Relaxed structures: YB2C

In YB2C, one B atom in 16 (next to 1 B and 2 C) was replaced by N, P or S. All runs used one cell of 32 atoms, in which the atoms and the lattice relaxed.

YB2C (Pbam), relaxed in HSE06:
{"group": "Pbam", "cell": {"a": 6.708, "b": 6.821, "c": 3.721}, "sites": [["B", "4h", 0.097, 0.9055, 0.5], ["B", "4h", 0.1523, 0.4671, 0.5], ["C", "4h", 0.0416, 0.6772, 0.5], ["Y", "4g", 0.188, 0.1934, 0]]}

N substituting for B (next to 1 B and 2 C) in YB2C (Pbam), 1 in 16, relaxed in r2SCAN:
32
Lattice="0 0 7.5429 6.692 0.0018 3.7715 0.0017 6.7657 3.7715" pbc="T T T"
Y 1.258 1.313 3.797
Y 4.611 2.077 3.767
Y 2.079 4.689 3.796
B 4.397 0.268 5.657
B 6.104 0.677 5.657
C 3.067 1.205 5.657
C 6.45 2.26 5.657
B 2.694 2.753 5.657
B 1.008 3.165 5.657
B 5.643 3.617 5.657
B 3.985 4.025 5.657
C 0.259 4.588 5.657
C 3.606 5.572 5.657
B 0.641 6.138 5.657
B 2.311 6.548 5.657
Y 1.258 1.313 7.518
Y 4.611 2.077 7.548
Y 2.079 4.689 7.519
Y 5.418 5.456 7.546
B 4.343 0.229 9.429
B 6.032 0.602 9.429
C 3.027 1.231 9.429
C 6.413 2.157 9.429
B 2.693 2.762 9.429
N 1.125 3.144 9.429
B 5.654 3.581 9.429
B 3.961 4.024 9.429
C 0.284 4.488 9.429
C 3.646 5.584 9.429
B 0.688 6.064 9.429
B 2.338 6.529 9.429
Y 5.418 5.456 11.311

N substituting for B (next to 1 B and 2 C) in YB2C (Pbam), 1 in 16, relaxed in PBEsol:
32
Lattice="0 0 7.4264 6.6599 0.0015 3.7132 0.0015 6.7412 3.7132" pbc="T T T"
Y 1.252 1.302 3.738
Y 4.588 2.072 3.711
Y 2.071 4.669 3.736
B 4.379 0.268 5.57
B 6.081 0.681 5.57
C 3.054 1.204 5.57
C 6.432 2.256 5.57
B 2.681 2.744 5.57
B 1 3.151 5.57
B 5.61 3.604 5.57
B 3.96 4.009 5.57
C 0.256 4.574 5.57
C 3.588 5.549 5.57
B 0.635 6.117 5.57
B 2.302 6.523 5.57
Y 1.252 1.302 7.402
Y 4.588 2.072 7.429
Y 2.071 4.669 7.404
Y 5.395 5.438 7.427
B 4.319 0.232 9.283
B 6.008 0.595 9.283
C 3.01 1.231 9.283
C 6.383 2.143 9.283
B 2.666 2.757 9.283
N 1.109 3.135 9.283
B 5.627 3.569 9.283
B 3.939 4.009 9.283
C 0.29 4.464 9.283
C 3.633 5.563 9.283
B 0.681 6.038 9.283
B 2.329 6.506 9.283
Y 5.395 5.438 11.139

N substituting for B (next to 1 B and 2 C) in YB2C (Pbam), 1 in 16, relaxed in HSE06:
32
Lattice="0 0 7.5151 6.6617 0.0021 3.7575 0.0021 6.7459 3.7575" pbc="T T T"
Y 1.253 1.307 3.788
Y 4.59 2.07 3.751
Y 2.072 4.68 3.787
B 4.384 0.272 5.636
B 6.081 0.683 5.636
C 3.055 1.202 5.636
C 6.442 2.265 5.636
B 2.68 2.746 5.636
B 1.004 3.157 5.636
B 5.617 3.606 5.636
B 3.966 4.014 5.636
C 0.256 4.574 5.636
C 3.59 5.556 5.636
B 0.64 6.121 5.636
B 2.299 6.529 5.636
Y 1.253 1.307 7.484
Y 4.59 2.07 7.522
Y 2.072 4.68 7.486
Y 5.393 5.438 7.518
B 4.322 0.231 9.394
B 6.003 0.598 9.394
C 3.009 1.23 9.394
C 6.384 2.15 9.394
B 2.663 2.755 9.394
N 1.104 3.131 9.394
B 5.624 3.568 9.394
B 3.937 4.012 9.394
C 0.292 4.461 9.394
C 3.634 5.571 9.394
B 0.689 6.04 9.394
B 2.33 6.509 9.394
Y 5.393 5.438 11.27

P substituting for B (next to 1 B and 2 C) in YB2C (Pbam), 1 in 16, relaxed in r2SCAN:
32
Lattice="0 0 7.5738 6.8017 -0.0123 3.7869 -0.0126 6.8505 3.7869" pbc="T T T"
Y 1.29 1.292 3.842
Y 4.693 2.079 3.786
Y 2.133 4.784 3.841
B 4.423 0.206 5.68
B 6.113 0.608 5.68
C 3.112 1.197 5.68
C 6.405 2.178 5.68
B 2.733 2.767 5.68
B 1.03 3.203 5.68
B 5.682 3.657 5.68
B 4.024 4.067 5.68
C 0.285 4.648 5.68
C 3.669 5.632 5.68
B 0.647 6.212 5.68
B 2.349 6.636 5.68
Y 1.29 1.292 7.518
Y 2.133 4.784 7.52
Y 4.693 2.079 7.575
Y 5.491 5.519 7.591
B 4.458 0.205 9.467
B 6.145 0.643 9.467
C 3.153 1.194 9.467
C 6.514 2.205 9.467
B 2.92 2.737 9.467
P 1.066 3.191 9.467
B 5.78 3.643 9.467
B 4.081 4.069 9.467
C 0.177 4.71 9.467
C 3.664 5.621 9.467
B 0.633 6.233 9.467
B 2.348 6.602 9.467
Y 5.491 5.519 11.344

P substituting for B (next to 1 B and 2 C) in YB2C (Pbam), 1 in 16, relaxed in PBEsol:
32
Lattice="0 0 7.4414 6.7742 -0.0111 3.7207 -0.0113 6.8288 3.7207" pbc="T T T"
Y 4.672 2.076 3.72
Y 1.281 1.285 3.769
B 4.405 0.208 5.581
B 6.092 0.606 5.581
C 3.101 1.197 5.581
C 6.376 2.169 5.581
B 2.724 2.759 5.581
B 1.024 3.19 5.581
B 5.662 3.646 5.581
B 4.006 4.053 5.581
C 0.284 4.636 5.581
C 3.655 5.611 5.581
B 0.643 6.193 5.581
B 2.344 6.612 5.581
Y 1.281 1.285 7.393
Y 4.672 2.076 7.442
Y 2.126 4.765 7.395
Y 5.472 5.506 7.457
B 4.438 0.206 9.302
B 6.122 0.641 9.302
C 3.14 1.191 9.302
C 6.489 2.195 9.302
B 2.911 2.732 9.302
P 1.067 3.18 9.302
B 5.76 3.635 9.302
B 4.066 4.059 9.302
C 0.177 4.697 9.302
C 3.651 5.603 9.302
B 0.629 6.214 9.302
B 2.342 6.583 9.302
Y 5.472 5.506 11.147
Y 2.126 4.765 11.209

P substituting for B (next to 1 B and 2 C) in YB2C (Pbam), 1 in 16, relaxed in HSE06:
32
Lattice="0 0 7.5388 6.7757 -0.0119 3.7694 -0.0121 6.8327 3.7694" pbc="T T T"
Y 1.287 1.291 3.827
Y 4.677 2.071 3.767
Y 2.125 4.774 3.824
B 4.409 0.206 5.654
B 6.089 0.607 5.654
C 3.101 1.193 5.654
C 6.384 2.173 5.654
B 2.722 2.76 5.654
B 1.027 3.195 5.654
B 5.662 3.647 5.654
B 4.01 4.057 5.654
C 0.284 4.635 5.654
C 3.655 5.618 5.654
B 0.647 6.195 5.654
B 2.338 6.618 5.654
Y 1.287 1.291 7.482
Y 4.677 2.071 7.541
Y 2.125 4.774 7.484
Y 5.468 5.503 7.554
B 4.44 0.206 9.423
B 6.121 0.642 9.423
C 3.139 1.191 9.423
C 6.488 2.201 9.423
B 2.906 2.729 9.423
P 1.062 3.184 9.423
B 5.755 3.634 9.423
B 4.064 4.059 9.423
C 0.179 4.696 9.423
C 3.649 5.608 9.423
B 0.633 6.217 9.423
B 2.338 6.585 9.423
Y 5.468 5.503 11.293

S substituting for B (next to 1 B and 2 C) in YB2C (Pbam), 1 in 16, relaxed in r2SCAN:
32
Lattice="0 0 7.5435 6.9042 0.035 3.7718 0.0354 6.8263 3.7718" pbc="T T T"
Y 1.258 1.329 3.788
Y 4.772 2.106 3.793
B 4.422 0.203 5.658
B 6.132 0.646 5.658
C 3.132 1.201 5.658
C 6.221 2.171 5.658
B 2.782 2.766 5.658
B 1.085 3.203 5.658
B 5.788 3.647 5.658
B 4.116 4.102 5.658
C 0.357 4.641 5.658
C 3.757 5.66 5.658
B 0.71 6.205 5.658
B 2.439 6.661 5.658
Y 1.258 1.329 7.527
Y 4.772 2.106 7.522
Y 2.221 4.781 7.494
Y 5.622 5.534 7.563
B 4.528 0.244 9.429
B 6.24 0.676 9.429
C 3.236 1.236 9.429
C 6.645 2.235 9.429
B 3.152 2.787 9.429
S 1.319 3.21 9.429
B 5.945 3.679 9.429
B 4.258 4.086 9.429
C 0.193 4.656 9.429
C 3.745 5.603 9.429
B 0.682 6.178 9.429
B 2.406 6.584 9.429
Y 5.622 5.534 11.296
Y 2.221 4.781 11.365

S substituting for B (next to 1 B and 2 C) in YB2C (Pbam), 1 in 16, relaxed in PBEsol:
32
Lattice="0 0 7.4221 6.8422 0.0154 3.7111 0.0158 6.7984 3.7111" pbc="T T T"
Y 1.262 1.307 3.736
Y 4.725 2.09 3.717
B 4.408 0.216 5.567
B 6.114 0.633 5.567
C 3.114 1.197 5.567
C 6.247 2.169 5.567
B 2.754 2.753 5.567
B 1.057 3.183 5.567
B 5.72 3.636 5.567
B 4.057 4.062 5.567
C 0.329 4.623 5.567
C 3.703 5.615 5.567
B 0.681 6.18 5.567
B 2.396 6.613 5.567
Y 1.262 1.307 7.397
Y 4.725 2.09 7.416
Y 2.177 4.74 7.384
Y 5.553 5.503 7.44
B 4.486 0.226 9.278
B 6.185 0.652 9.278
C 3.194 1.214 9.278
C 6.575 2.202 9.278
B 3.071 2.762 9.278
S 1.228 3.159 9.278
B 5.869 3.647 9.278
B 4.184 4.064 9.278
C 0.169 4.644 9.278
C 3.708 5.582 9.278
B 0.663 6.153 9.278
B 2.38 6.552 9.278
Y 5.553 5.503 11.115
Y 2.177 4.74 11.171

S substituting for B (next to 1 B and 2 C) in YB2C (Pbam), 1 in 16, relaxed in HSE06:
32
Lattice="0 0 7.5104 6.8762 0.0432 3.7552 0.0434 6.8066 3.7552" pbc="T T T"
Y 1.252 1.326 3.777
Y 4.755 2.105 3.782
B 4.409 0.208 5.633
B 6.107 0.648 5.633
C 3.122 1.201 5.633
C 6.183 2.171 5.633
B 2.775 2.763 5.633
B 1.087 3.195 5.633
B 5.771 3.644 5.633
B 4.107 4.1 5.633
C 0.362 4.628 5.633
C 3.746 5.654 5.633
B 0.718 6.188 5.633
B 2.434 6.646 5.633
Y 1.252 1.326 7.489
Y 4.755 2.105 7.484
Y 2.218 4.77 7.462
Y 5.606 5.523 7.528
B 4.506 0.256 9.388
B 6.213 0.681 9.388
C 3.218 1.244 9.388
C 6.622 2.236 9.388
B 3.137 2.794 9.388
S 1.303 3.188 9.388
B 5.926 3.675 9.388
B 4.248 4.082 9.388
C 0.22 4.629 9.388
C 3.736 5.594 9.388
B 0.696 6.157 9.388
B 2.405 6.567 9.388
Y 5.606 5.523 11.248
Y 2.218 4.77 11.314
